Relaxed structures from a DFT study of these cases:
- tricarbonyl(trimethylenemethane)ruthenium adsorbed on a full inhibitor layer of ethanethiol (bound by EtSH → C2H5S* + ½ H2; 5.0 per nm²) on bare TiN(100)
- the reaction Ru(tmm)(CO)3 → Ru(tmm)(CO)2* + CO* (Ru(tmm)(CO)3 = tricarbonyl(trimethylenemethane)ruthenium) at a full inhibitor layer of ethanethiol (bound by EtSH → C2H5S* + ½ H2; 5.0 per nm²) on bare TiN(100)
- the reaction [C2H5S]* + Ru(tmm)(CO)3 → [C2H5S]Ru(tmm)(CO)2* + CO (Ru(tmm)(CO)3 = tricarbonyl(trimethylenemethane)ruthenium) at a full inhibitor layer of ethanethiol (bound by EtSH → C2H5S* + ½ H2; 5.0 per nm²) on bare TiN(100)
- tricarbonyl(trimethylenemethane)ruthenium adsorbed on a full inhibitor layer of ethanethiol (bound by EtSH → C2H5S* + ½ H2; 5.0 per nm²), less one molecule per cell, on bare TiN(100)
- the reaction [C2H5S]* + Ru(tmm)(CO)3 → [C2H5S]Ru(tmm)(CO)2* + CO (Ru(tmm)(CO)3 = tricarbonyl(trimethylenemethane)ruthenium) at a full inhibitor layer of ethanethiol (bound by EtSH → C2H5S* + ½ H2; 5.0 per nm²), less one molecule per cell, on bare TiN(100)
- the reaction Ru(tmm)(CO)3 → Ru(tmm)(CO)2* + CO* (Ru(tmm)(CO)3 = tricarbonyl(trimethylenemethane)ruthenium) at a full inhibitor layer of ethanethiol (bound by EtSH → C2H5S* + ½ H2; 5.0 per nm²), less one molecule per cell, on bare TiN(100)

They can include metastable forms and reference structures, such as a clean host or a free molecule. Learned potentials proposed many of the starting structures, and made any amorphous part.

A slab (C23H46N80O3RuS8Ti80), relaxed in r2SCAN+rVV10 with the first 80 atoms held:
241
Lattice="13.3585 0 0 0 13.3585 0 0 0 27.5" pbc="T T F"
N 0 0 6
N 6.679 0 6
Ti 4.676 0.668 6
Ti 11.355 0.668 6
N 2.672 1.336 6
N 9.351 1.336 6
Ti 0.668 2.004 6
Ti 7.347 2.004 6
N 5.343 2.672 6
N 12.023 2.672 6
Ti 3.34 3.34 6
Ti 10.019 3.34 6
N 1.336 4.008 6
N 8.015 4.008 6
Ti 6.011 4.676 6
Ti 12.691 4.676 6
N 4.008 5.343 6
N 10.687 5.343 6
Ti 2.004 6.011 6
Ti 8.683 6.011 6
N 0 6.679 6
N 6.679 6.679 6
Ti 4.676 7.347 6
Ti 11.355 7.347 6
N 2.672 8.015 6
N 9.351 8.015 6
Ti 0.668 8.683 6
Ti 7.347 8.683 6
N 5.343 9.351 6
N 12.023 9.351 6
Ti 3.34 10.019 6
Ti 10.019 10.019 6
N 1.336 10.687 6
N 8.015 10.687 6
Ti 6.011 11.355 6
Ti 12.691 11.355 6
N 4.008 12.023 6
N 10.687 12.023 6
Ti 2.004 12.691 6
Ti 8.683 12.691 6
Ti 0 0 8.112
Ti 6.679 0 8.112
N 4.676 0.668 8.112
N 11.355 0.668 8.112
Ti 2.672 1.336 8.112
Ti 9.351 1.336 8.112
N 0.668 2.004 8.112
N 7.347 2.004 8.112
Ti 5.343 2.672 8.112
Ti 12.023 2.672 8.112
N 3.34 3.34 8.112
N 10.019 3.34 8.112
Ti 1.336 4.008 8.112
Ti 8.015 4.008 8.112
N 6.011 4.676 8.112
N 12.691 4.676 8.112
Ti 4.008 5.343 8.112
Ti 10.687 5.343 8.112
N 2.004 6.011 8.112
N 8.683 6.011 8.112
Ti 0 6.679 8.112
Ti 6.679 6.679 8.112
N 4.676 7.347 8.112
N 11.355 7.347 8.112
Ti 2.672 8.015 8.112
Ti 9.351 8.015 8.112
N 0.668 8.683 8.112
N 7.347 8.683 8.112
Ti 5.343 9.351 8.112
Ti 12.023 9.351 8.112
N 3.34 10.019 8.112
N 10.019 10.019 8.112
Ti 1.336 10.687 8.112
Ti 8.015 10.687 8.112
N 6.011 11.355 8.112
N 12.691 11.355 8.112
Ti 4.008 12.023 8.112
Ti 10.687 12.023 8.112
N 2.004 12.691 8.112
N 8.683 12.691 8.112
N 13.354 0.004 10.228
Ti 11.312 0.646 10.215
Ti 4.692 0.664 10.233
N 2.672 1.334 10.228
Ti 0.664 2.046 10.203
N 12.019 2.673 10.243
Ti 3.337 3.347 10.209
Ti 10.039 3.36 10.248
N 1.329 4.008 10.246
Ti 6.021 4.678 10.217
Ti 12.689 4.702 10.235
Ti 1.998 5.982 10.242
Ti 8.691 6.01 10.221
N 6.681 6.681 10.244
Ti 4.663 7.321 10.23
N 9.361 8.022 10.242
Ti 0.671 8.7 10.232
Ti 7.346 8.688 10.218
Ti 3.347 9.999 10.229
Ti 10.016 10.057 10.227
N 8.007 10.693 10.213
Ti 12.681 11.341 10.228
Ti 2.021 12.668 10.189
N 9.348 1.34 10.266
Ti 7.355 1.987 10.256
N 5.349 2.67 10.266
N 8.025 4.001 10.251
N 4.013 5.33 10.27
N 10.692 5.353 10.26
N 0.014 6.692 10.283
Ti 11.372 7.336 10.257
N 2.666 7.999 10.264
N 5.345 9.339 10.264
N 12.018 9.353 10.268
N 1.343 10.686 10.268
Ti 6.009 11.364 10.281
N 4.009 12.015 10.27
N 10.684 12.024 10.297
Ti 8.68 12.684 10.27
N 6.683 13.356 10.269
Ti 13.351 0.001 12.19
Ti 2.664 1.335 12.217
Ti 12.02 2.692 12.25
N 3.292 3.306 12.243
Ti 8.039 4.016 12.25
N 6.082 4.712 12.246
Ti 9.353 8.004 12.229
N 7.388 8.684 12.246
N 9.98 10.005 12.243
N 1.973 12.745 12.217
N 11.39 0.658 12.269
N 0.657 1.978 12.289
N 12.698 4.69 12.322
N 2.032 5.937 12.286
N 8.672 6.032 12.322
N 4.633 7.31 12.319
N 0.64 8.746 12.275
Ti 5.346 9.294 12.302
N 3.364 9.942 12.29
Ti 7.988 10.704 12.306
N 12.746 11.401 12.308
Ti 6.637 0.03 12.357
N 4.65 0.675 12.364
Ti 9.365 1.29 12.385
N 7.347 2.022 12.394
Ti 5.344 2.679 12.382
N 10.03 3.338 12.368
Ti 4.029 5.282 12.358
Ti 0.038 6.704 12.354
Ti 6.667 6.692 12.394
N 11.366 7.368 12.404
Ti 2.66 7.995 12.399
Ti 12.012 9.402 12.378
Ti 1.391 10.703 12.372
N 5.963 11.352 12.386
Ti 3.993 12.007 12.378
N 8.684 12.689 12.364
Ti 1.314 3.985 12.479
Ti 10.709 5.367 12.514
Ti 10.7 12.007 12.577
H 12.215 1.57 14.395
C 7.436 10.674 14.399
H 2.716 1.879 14.517
S 4.704 3.705 14.534
S 2.636 11.681 14.531
O 6.523 0.192 14.599
S 1.525 7.759 14.578
S 11.127 10.457 14.558
S 6.186 7.463 14.662
S 10.093 0.585 14.814
S 1.165 3.713 14.827
H 8.39 8.43 14.822
H 1.075 1.304 14.933
H 11.03 2.793 14.939
H 6.816 4.808 14.874
S 10.545 5.193 14.858
C 11.432 1.796 15.136
H 4.095 9.859 15.148
H 13.242 11.475 15.093
C 1.841 2.051 15.167
H 2.83 5.837 15.238
H 8.392 6.717 15.251
H 12.329 6.737 15.346
C 7.848 7.657 15.393
O 6.836 10.682 15.362
C 7.253 0.367 15.505
H 6.796 3.158 15.53
C 6.227 4.085 15.452
H 10.758 7.522 15.472
C 11.31 6.612 15.722
C 2.56 6.78 15.72
C 3.397 10.5 15.695
C 12.368 11.175 15.679
H 3.48 7.352 15.871
H 2.597 9.855 16.066
H 11.907 12.081 16.082
H 13.213 9.307 16.365
C 12.058 1.788 16.511
H 12.795 2.593 16.541
H 4.822 11.95 16.453
C 2.323 1.901 16.598
H 12.558 0.843 16.734
H 5.266 5.534 16.727
Ru 8.593 0.525 16.762
H 2.695 0.885 16.752
H 3.132 2.605 16.795
C 5.889 4.644 16.824
C 12.763 10.21 16.783
C 4.091 11.234 16.831
H 0.937 5.942 16.873
C 7.802 8.03 16.865
C 1.847 6.521 17.034
H 7.166 8.898 17.036
H 9.679 11.239 16.995
C 8.687 2.386 17.091
C 11.314 6.362 17.219
H 8.807 8.265 17.228
H 11.313 1.979 17.279
H 1.516 2.091 17.306
H 7.868 11.153 17.296
O 8.794 3.475 17.446
H 5.352 3.902 17.419
H 6.801 4.912 17.358
H 11.898 9.921 17.383
H 0.135 10.682 17.447
C 8.784 11.717 17.377
H 3.367 11.779 17.439
H 11.879 5.459 17.458
H 7.408 7.203 17.456
H 1.58 7.457 17.532
H 4.614 10.52 17.475
H 10.299 6.229 17.599
H 2.494 5.949 17.704
H 11.776 7.205 17.74
H 10.99 13.005 18.104
C 10.065 0.1 18.438
C 8.884 12.668 18.432
H 6.727 12.859 18.602
C 7.67 0.023 18.703
H 10.16 0.902 19.161
H 7.688 0.831 19.424

A slab (C16H40N80S8Ti80), relaxed in r2SCAN+rVV10 with the first 80 atoms held:
224
Lattice="13.3585 0 0 0 13.3585 0 0 0 25" pbc="T T F"
N 0 0 6
N 6.679 0 6
Ti 4.676 0.668 6
Ti 11.355 0.668 6
N 2.672 1.336 6
N 9.351 1.336 6
Ti 0.668 2.004 6
Ti 7.347 2.004 6
N 5.343 2.672 6
N 12.023 2.672 6
Ti 3.34 3.34 6
Ti 10.019 3.34 6
N 1.336 4.008 6
N 8.015 4.008 6
Ti 6.011 4.676 6
Ti 12.691 4.676 6
N 4.008 5.343 6
N 10.687 5.343 6
Ti 2.004 6.011 6
Ti 8.683 6.011 6
N 0 6.679 6
N 6.679 6.679 6
Ti 4.676 7.347 6
Ti 11.355 7.347 6
N 2.672 8.015 6
N 9.351 8.015 6
Ti 0.668 8.683 6
Ti 7.347 8.683 6
N 5.343 9.351 6
N 12.023 9.351 6
Ti 3.34 10.019 6
Ti 10.019 10.019 6
N 1.336 10.687 6
N 8.015 10.687 6
Ti 6.011 11.355 6
Ti 12.691 11.355 6
N 4.008 12.023 6
N 10.687 12.023 6
Ti 2.004 12.691 6
Ti 8.683 12.691 6
Ti 0 0 8.112
Ti 6.679 0 8.112
N 4.676 0.668 8.112
N 11.355 0.668 8.112
Ti 2.672 1.336 8.112
Ti 9.351 1.336 8.112
N 0.668 2.004 8.112
N 7.347 2.004 8.112
Ti 5.343 2.672 8.112
Ti 12.023 2.672 8.112
N 3.34 3.34 8.112
N 10.019 3.34 8.112
Ti 1.336 4.008 8.112
Ti 8.015 4.008 8.112
N 6.011 4.676 8.112
N 12.691 4.676 8.112
Ti 4.008 5.343 8.112
Ti 10.687 5.343 8.112
N 2.004 6.011 8.112
N 8.683 6.011 8.112
Ti 0 6.679 8.112
Ti 6.679 6.679 8.112
N 4.676 7.347 8.112
N 11.355 7.347 8.112
Ti 2.672 8.015 8.112
Ti 9.351 8.015 8.112
N 0.668 8.683 8.112
N 7.347 8.683 8.112
Ti 5.343 9.351 8.112
Ti 12.023 9.351 8.112
N 3.34 10.019 8.112
N 10.019 10.019 8.112
Ti 1.336 10.687 8.112
Ti 8.015 10.687 8.112
N 6.011 11.355 8.112
N 12.691 11.355 8.112
Ti 4.008 12.023 8.112
Ti 10.687 12.023 8.112
N 2.004 12.691 8.112
N 8.683 12.691 8.112
N 0.012 0.003 10.233
Ti 11.331 0.643 10.213
Ti 4.675 0.686 10.227
N 2.673 1.339 10.244
Ti 0.681 2.043 10.207
Ti 7.338 2.005 10.232
N 12.023 2.67 10.247
Ti 3.351 3.339 10.239
Ti 10.025 3.345 10.245
Ti 6.015 4.682 10.24
Ti 12.692 4.692 10.223
Ti 2 6.008 10.24
Ti 8.686 6.002 10.231
Ti 4.663 7.34 10.232
Ti 11.345 7.344 10.248
N 9.351 8.02 10.243
Ti 7.339 8.643 10.21
Ti 0.67 8.688 10.244
N 5.342 9.345 10.242
Ti 3.336 9.997 10.22
Ti 10.04 10.045 10.221
N 1.331 10.69 10.25
N 8 10.685 10.239
Ti 5.958 11.37 10.229
Ti 12.653 11.352 10.218
Ti 2.057 12.675 10.218
Ti 8.717 12.695 10.218
N 6.683 13.355 10.245
N 9.35 1.339 10.255
N 5.348 2.677 10.262
N 1.341 4.015 10.258
N 8.018 4.003 10.253
N 4.007 5.341 10.256
N 10.688 5.344 10.257
N 6.677 6.671 10.258
N 13.356 6.689 10.253
N 2.664 8.009 10.258
N 12.024 9.351 10.263
N 4.008 12.021 10.254
N 10.685 12.025 10.275
Ti 6.652 0.002 12.243
Ti 2.682 1.339 12.249
Ti 12.03 2.686 12.247
Ti 9.349 7.998 12.249
Ti 5.329 9.344 12.242
Ti 1.362 10.683 12.247
Ti 7.995 10.686 12.208
Ti 0.006 13.356 12.196
N 4.679 0.673 12.315
N 11.415 0.666 12.266
N 0.668 1.98 12.283
N 7.364 1.986 12.324
N 3.341 3.338 12.346
Ti 8.024 4 12.268
N 6.02 4.685 12.333
N 12.697 4.683 12.298
Ti 4.005 5.338 12.274
N 1.993 6.002 12.324
N 8.686 6.013 12.315
Ti 13.349 6.704 12.265
N 4.679 7.343 12.309
N 7.345 8.702 12.294
N 3.336 9.998 12.296
N 9.961 10.026 12.277
N 12.723 11.405 12.282
N 8.654 12.648 12.299
N 1.993 12.703 12.334
Ti 9.365 1.295 12.361
N 10.019 3.317 12.372
N 11.346 7.368 12.364
N 0.653 8.706 12.382
Ti 11.999 9.408 12.367
N 6.003 11.348 12.371
Ti 5.363 2.674 12.508
Ti 1.31 3.991 12.469
Ti 10.693 5.326 12.487
Ti 6.686 6.705 12.482
Ti 2.662 8.011 12.508
Ti 3.999 12.023 12.483
Ti 10.666 12.037 12.68
H 9.215 7.347 14.523
S 9.823 0.303 14.619
H 7.344 4.296 14.591
H 4.523 6.224 14.615
S 11.275 10.44 14.587
H 1.373 1.263 14.713
H 2.938 2.132 14.651
H 2.89 5.457 14.676
H 13.073 6.063 14.674
H 8.323 8.911 14.706
H 11.26 2.244 14.806
H 7.964 2.611 14.809
S 1.061 3.644 14.828
H 13.341 11.649 14.849
S 3.621 11.968 14.826
S 5.563 2.687 14.87
S 10.836 5.182 14.856
S 6.848 7.014 14.853
S 2.777 7.852 14.861
H 6.662 12.131 14.863
H 11.885 7.348 15.029
H 5.149 10.093 14.951
H 12.156 0.734 15.073
C 1.958 2.086 15.148
C 3.547 6.215 15.119
C 8.432 7.889 15.087
C 7.243 3.355 15.161
C 11.228 1.268 15.304
C 12.193 6.33 15.287
C 12.664 11.132 15.542
H 0.457 9.299 15.64
C 4.967 10.978 15.573
C 6.241 11.769 15.806
H 12.24 11.884 16.212
C 0.05 10.057 16.313
H 7 11.147 16.29
H 6.054 12.644 16.431
C 8.859 7.916 16.543
H 4.571 10.595 16.516
C 2.179 1.839 16.629
C 7.486 3.677 16.624
C 3.749 5.891 16.587
H 9.787 8.485 16.643
H 8.499 4.071 16.744
H 4.22 4.908 16.673
C 12.584 6.231 16.75
H 2.702 0.89 16.765
C 11.089 1.494 16.797
H 9.026 6.902 16.908
H 0.887 10.496 16.86
H 10.164 2.028 17.019
H 6.782 4.431 16.977
H 12.892 5.215 16.996
H 0.062 6.905 16.952
H 12.747 9.56 17.024
H 2.784 2.636 17.061
H 2.789 5.863 17.106
H 4.393 6.631 17.063
H 1.226 1.8 17.16
H 11.924 2.101 17.155
H 7.38 2.78 17.237
H 8.092 8.388 17.159
H 11.077 0.549 17.344
H 11.746 6.511 17.391

A slab (C16H40N80S8Ti80), relaxed in r2SCAN+rVV10 with the first 80 atoms held:
224
Lattice="13.3585 0 0 0 13.3585 0 0 0 25" pbc="T T F"
N 0 0 6
N 6.679 0 6
Ti 4.676 0.668 6
Ti 11.355 0.668 6
N 2.672 1.336 6
N 9.351 1.336 6
Ti 0.668 2.004 6
Ti 7.347 2.004 6
N 5.343 2.672 6
N 12.023 2.672 6
Ti 3.34 3.34 6
Ti 10.019 3.34 6
N 1.336 4.008 6
N 8.015 4.008 6
Ti 6.011 4.676 6
Ti 12.691 4.676 6
N 4.008 5.343 6
N 10.687 5.343 6
Ti 2.004 6.011 6
Ti 8.683 6.011 6
N 0 6.679 6
N 6.679 6.679 6
Ti 4.676 7.347 6
Ti 11.355 7.347 6
N 2.672 8.015 6
N 9.351 8.015 6
Ti 0.668 8.683 6
Ti 7.347 8.683 6
N 5.343 9.351 6
N 12.023 9.351 6
Ti 3.34 10.019 6
Ti 10.019 10.019 6
N 1.336 10.687 6
N 8.015 10.687 6
Ti 6.011 11.355 6
Ti 12.691 11.355 6
N 4.008 12.023 6
N 10.687 12.023 6
Ti 2.004 12.691 6
Ti 8.683 12.691 6
Ti 0 0 8.112
Ti 6.679 0 8.112
N 4.676 0.668 8.112
N 11.355 0.668 8.112
Ti 2.672 1.336 8.112
Ti 9.351 1.336 8.112
N 0.668 2.004 8.112
N 7.347 2.004 8.112
Ti 5.343 2.672 8.112
Ti 12.023 2.672 8.112
N 3.34 3.34 8.112
N 10.019 3.34 8.112
Ti 1.336 4.008 8.112
Ti 8.015 4.008 8.112
N 6.011 4.676 8.112
N 12.691 4.676 8.112
Ti 4.008 5.343 8.112
Ti 10.687 5.343 8.112
N 2.004 6.011 8.112
N 8.683 6.011 8.112
Ti 0 6.679 8.112
Ti 6.679 6.679 8.112
N 4.676 7.347 8.112
N 11.355 7.347 8.112
Ti 2.672 8.015 8.112
Ti 9.351 8.015 8.112
N 0.668 8.683 8.112
N 7.347 8.683 8.112
Ti 5.343 9.351 8.112
Ti 12.023 9.351 8.112
N 3.34 10.019 8.112
N 10.019 10.019 8.112
Ti 1.336 10.687 8.112
Ti 8.015 10.687 8.112
N 6.011 11.355 8.112
N 12.691 11.355 8.112
Ti 4.008 12.023 8.112
Ti 10.687 12.023 8.112
N 2.004 12.691 8.112
N 8.683 12.691 8.112
N 0.002 0.005 10.228
Ti 4.69 0.675 10.228
Ti 11.331 0.663 10.229
N 2.673 1.332 10.23
Ti 0.657 2.037 10.199
Ti 7.341 2 10.244
Ti 3.35 3.327 10.223
Ti 6.012 4.657 10.225
Ti 12.677 4.703 10.236
N 4.004 5.337 10.242
Ti 1.987 5.996 10.213
Ti 8.679 6.011 10.223
Ti 4.664 7.353 10.227
Ti 11.37 7.369 10.242
Ti 0.668 8.718 10.233
Ti 7.355 8.658 10.214
Ti 3.354 9.999 10.226
Ti 10.034 10.032 10.229
N 8.008 10.684 10.242
Ti 5.974 11.336 10.25
Ti 12.66 11.359 10.222
Ti 2.037 12.666 10.198
Ti 8.721 12.696 10.227
N 9.349 1.339 10.264
N 5.347 2.665 10.259
N 12.023 2.681 10.275
Ti 10.034 3.328 10.26
N 1.331 4.008 10.25
N 8.02 4.001 10.252
N 10.683 5.354 10.272
N 0.007 6.7 10.275
N 6.669 6.672 10.264
N 2.659 8.008 10.259
N 9.362 8.011 10.27
N 5.351 9.335 10.27
N 12.024 9.367 10.259
N 1.342 10.695 10.269
N 4.012 12.014 10.273
N 10.689 12.028 10.276
N 6.686 13.344 10.253
Ti 13.352 0.003 12.191
Ti 2.681 1.337 12.215
N 0.693 1.956 12.233
Ti 3.995 5.302 12.236
Ti 8 10.667 12.22
N 1.981 12.744 12.224
N 11.411 0.671 12.31
Ti 12.062 2.721 12.345
Ti 8.008 3.996 12.262
N 6.008 4.685 12.321
N 12.664 4.742 12.316
N 2.017 5.939 12.254
N 8.615 5.994 12.259
N 4.611 7.3 12.284
N 11.419 7.409 12.295
N 7.412 8.689 12.254
N 0.644 8.771 12.289
N 3.365 9.946 12.302
N 9.97 10.019 12.278
N 12.727 11.418 12.299
N 8.661 12.644 12.292
Ti 6.655 13.354 12.254
N 4.669 0.65 12.355
Ti 9.382 1.32 12.374
N 7.352 1.985 12.354
N 3.32 3.325 12.355
N 10.03 3.343 12.422
Ti 1.306 4.004 12.374
Ti 10.678 5.355 12.391
Ti 0.033 6.725 12.355
Ti 6.649 6.708 12.368
Ti 9.379 7.95 12.357
Ti 2.645 8.006 12.378
Ti 5.347 9.299 12.382
Ti 12.009 9.433 12.373
Ti 1.4 10.715 12.363
N 6.006 11.335 12.429
Ti 4 11.998 12.393
Ti 5.345 2.664 12.488
Ti 10.646 12.043 12.708
H 7.166 4.428 14.545
S 2.64 11.715 14.539
S 9.675 0.217 14.616
S 0.29 3.536 14.603
S 9.888 6.352 14.551
S 1.499 7.595 14.558
S 5.933 7.951 14.562
S 11.207 10.406 14.586
H 1.317 1.352 14.693
H 8.189 8.762 14.715
H 11.832 1.234 14.927
S 5.358 2.87 14.865
H 2.512 5.436 14.87
H 7.758 2.796 14.993
H 11.942 7.493 15.05
C 7.012 3.565 15.215
H 3.666 9.63 15.164
H 12.77 12.118 15.246
C 1.378 2.252 15.323
H 2.405 2.624 15.272
H 10.201 3.093 15.328
H 6.726 10.761 15.25
C 7.357 8.695 15.423
C 2.465 6.349 15.478
H 0.074 10.511 15.471
C 10.962 1.079 15.575
H 3.48 6.741 15.584
C 11.313 6.787 15.599
C 12.539 11.117 15.618
H 11.896 5.875 15.75
C 3.44 10.555 15.698
C 7.068 10.06 16.018
H 4.388 11.017 15.977
C 10.468 2.403 16.132
H 7.672 7.982 16.188
H 11.264 0.406 16.381
H 7.976 10.471 16.466
C 7.143 4.056 16.645
H 11.252 2.879 16.726
H 0.843 5.645 16.719
H 1.685 9.744 16.671
H 0.007 1.511 16.832
C 1.023 1.899 16.757
H 9.591 2.254 16.765
H 8.135 4.489 16.795
C 1.853 6.043 16.833
H 10.311 8.307 16.763
H 6.295 10.006 16.786
H 6.396 4.823 16.857
C 10.869 7.382 16.923
C 2.6 10.275 16.932
H 1.71 1.135 17.127
C 12.141 11.154 17.083
H 11.206 11.7 17.226
H 1.101 2.775 17.402
H 7.004 3.235 17.351
H 2.458 5.297 17.356
H 10.233 6.686 17.475
H 1.807 6.942 17.452
H 11.741 7.61 17.542
H 11.999 10.146 17.472
H 2.336 11.199 17.45
H 3.164 9.644 17.625
H 12.923 11.642 17.671

A slab (C23H46N80O3RuS8Ti80), relaxed in r2SCAN+rVV10 with the first 80 atoms held:
241
Lattice="13.3585 0 0 0 13.3585 0 0 0 27.5" pbc="T T F"
N 0 0 6
N 6.679 0 6
Ti 4.676 0.668 6
Ti 11.355 0.668 6
N 2.672 1.336 6
N 9.351 1.336 6
Ti 0.668 2.004 6
Ti 7.347 2.004 6
N 5.343 2.672 6
N 12.023 2.672 6
Ti 3.34 3.34 6
Ti 10.019 3.34 6
N 1.336 4.008 6
N 8.015 4.008 6
Ti 6.011 4.676 6
Ti 12.691 4.676 6
N 4.008 5.343 6
N 10.687 5.343 6
Ti 2.004 6.011 6
Ti 8.683 6.011 6
N 0 6.679 6
N 6.679 6.679 6
Ti 4.676 7.347 6
Ti 11.355 7.347 6
N 2.672 8.015 6
N 9.351 8.015 6
Ti 0.668 8.683 6
Ti 7.347 8.683 6
N 5.343 9.351 6
N 12.023 9.351 6
Ti 3.34 10.019 6
Ti 10.019 10.019 6
N 1.336 10.687 6
N 8.015 10.687 6
Ti 6.011 11.355 6
Ti 12.691 11.355 6
N 4.008 12.023 6
N 10.687 12.023 6
Ti 2.004 12.691 6
Ti 8.683 12.691 6
Ti 0 0 8.112
Ti 6.679 0 8.112
N 4.676 0.668 8.112
N 11.355 0.668 8.112
Ti 2.672 1.336 8.112
Ti 9.351 1.336 8.112
N 0.668 2.004 8.112
N 7.347 2.004 8.112
Ti 5.343 2.672 8.112
Ti 12.023 2.672 8.112
N 3.34 3.34 8.112
N 10.019 3.34 8.112
Ti 1.336 4.008 8.112
Ti 8.015 4.008 8.112
N 6.011 4.676 8.112
N 12.691 4.676 8.112
Ti 4.008 5.343 8.112
Ti 10.687 5.343 8.112
N 2.004 6.011 8.112
N 8.683 6.011 8.112
Ti 0 6.679 8.112
Ti 6.679 6.679 8.112
N 4.676 7.347 8.112
N 11.355 7.347 8.112
Ti 2.672 8.015 8.112
Ti 9.351 8.015 8.112
N 0.668 8.683 8.112
N 7.347 8.683 8.112
Ti 5.343 9.351 8.112
Ti 12.023 9.351 8.112
N 3.34 10.019 8.112
N 10.019 10.019 8.112
Ti 1.336 10.687 8.112
Ti 8.015 10.687 8.112
N 6.011 11.355 8.112
N 12.691 11.355 8.112
Ti 4.008 12.023 8.112
Ti 10.687 12.023 8.112
N 2.004 12.691 8.112
N 8.683 12.691 8.112
N 0.006 0.013 10.238
Ti 11.326 0.637 10.215
Ti 4.695 0.68 10.244
N 2.676 1.337 10.243
Ti 0.679 2.054 10.22
N 12.02 2.671 10.246
Ti 3.349 3.336 10.225
Ti 10.021 3.352 10.25
N 1.337 4.011 10.246
Ti 6.021 4.661 10.239
Ti 12.684 4.694 10.223
N 4.007 5.337 10.248
Ti 1.984 5.988 10.223
Ti 8.684 5.997 10.234
Ti 4.657 7.341 10.226
N 9.358 8.018 10.24
Ti 0.669 8.71 10.231
Ti 7.338 8.655 10.196
Ti 3.347 9.996 10.226
Ti 10.051 10.057 10.213
N 8.007 10.686 10.231
Ti 5.974 11.357 10.233
Ti 12.674 11.355 10.238
Ti 2.031 12.673 10.2
Ti 8.704 12.7 10.224
N 9.351 1.339 10.264
Ti 7.346 1.989 10.263
N 5.352 2.667 10.277
N 8.017 3.996 10.253
N 10.685 5.348 10.259
N 0.002 6.696 10.266
N 6.673 6.669 10.257
Ti 11.358 7.337 10.252
N 2.661 8.007 10.255
N 5.345 9.336 10.264
N 12.023 9.355 10.26
N 1.341 10.693 10.28
N 4.007 12.018 10.264
N 10.691 12.027 10.27
N 6.685 13.35 10.252
Ti 13.356 0.014 12.206
Ti 2.682 1.35 12.236
Ti 12.032 2.702 12.242
Ti 3.997 5.32 12.25
Ti 9.353 7.992 12.228
N 7.395 8.706 12.225
Ti 8 10.682 12.197
N 1.977 12.746 12.227
N 11.412 0.672 12.272
N 3.35 3.326 12.326
Ti 8.025 4.008 12.278
N 6.011 4.687 12.34
N 12.689 4.69 12.273
N 2.007 5.986 12.266
N 8.667 6.027 12.343
Ti 0.003 6.7 12.297
N 4.622 7.316 12.308
N 0.637 8.737 12.287
Ti 5.356 9.298 12.327
N 3.365 9.952 12.279
N 9.97 10.031 12.261
N 12.727 11.415 12.316
N 8.671 12.64 12.289
Ti 6.653 13.336 12.318
N 4.668 0.658 12.376
Ti 9.367 1.299 12.37
N 0.672 2.014 12.373
N 7.362 1.987 12.377
Ti 5.367 2.667 12.447
N 10.024 3.32 12.372
Ti 6.65 6.689 12.377
N 11.354 7.363 12.392
Ti 2.651 8.003 12.434
Ti 12.013 9.416 12.375
Ti 1.408 10.698 12.369
N 5.998 11.314 12.358
Ti 3.996 12.015 12.381
Ti 1.338 4.012 12.488
Ti 10.696 5.338 12.505
Ti 10.666 12.031 12.713
H 7.294 4.455 14.371
H 8.383 8.677 14.53
S 2.799 11.77 14.529
O 6.635 12.995 14.476
S 9.835 0.223 14.616
S 6.193 7.676 14.614
S 11.222 10.323 14.589
S 1.691 8.005 14.663
H 11.586 1.891 14.823
S 1.317 4.406 14.782
S 10.697 5.026 14.852
S 5.481 3.046 15.042
H 3.939 9.741 15.096
H 0.844 2.064 15.176
H 7.893 2.967 15.184
C 7.154 3.772 15.227
H 11.039 7.396 15.2
H 13.109 11.706 15.168
H 8.405 7.105 15.349
C 7.857 8.049 15.268
C 6.073 0.167 15.361
C 11.244 1.052 15.442
H 12.535 6.48 15.385
H 12.067 0.337 15.527
C 11.471 6.492 15.635
C 3.783 10.688 15.619
C 1.35 2.857 15.734
H 3.052 6.29 15.67
H 13.325 10.043 15.679
C 12.605 10.865 15.653
H 4.758 11.168 15.745
H 2.402 2.591 15.836
C 2.668 7.253 16.01
H 3.522 7.902 16.21
H 6.667 5.509 16.403
C 7.303 4.626 16.472
H 7.262 9.712 16.516
H 8.346 4.94 16.567
C 7.82 8.777 16.6
H 10.07 2.351 16.698
Ru 5.459 1.157 16.758
C 10.819 1.565 16.806
H 2.132 10.014 16.83
C 3.602 0.79 16.868
H 8.837 9.015 16.923
H 13.054 3.471 16.962
C 3.114 10.47 16.964
C 12.126 11.227 17.047
H 11.344 11.988 17.013
C 0.708 3.085 17.088
H 1.021 6.327 17.052
C 11.275 6.471 17.139
O 2.551 0.434 17.178
C 1.782 7.088 17.234
H 11.672 1.98 17.34
H 8.129 0.453 17.407
H 10.395 0.763 17.41
H 7.019 4.073 17.363
H 10.214 6.498 17.401
H 7.342 8.162 17.364
C 3.821 4.464 17.542
H 1.275 8.023 17.48
H 2.987 11.41 17.498
H 7.963 2.264 17.638
H 11.708 5.571 17.58
H 11.761 7.34 17.591
H 3.719 9.801 17.583
H 11.713 10.352 17.553
H 12.958 11.61 17.643
C 7.496 1.289 17.676
H 0.672 2.154 17.659
H 1.279 3.816 17.66
O 4.504 5.208 18.049
H 2.371 6.789 18.104
H 6.391 12.29 18.189
C 5.786 13.151 18.446
C 6.425 1.066 18.595
C 5.543 2.162 18.82
H 5.95 3.163 18.837
H 4.895 12.945 19.026
H 4.659 2.002 19.426
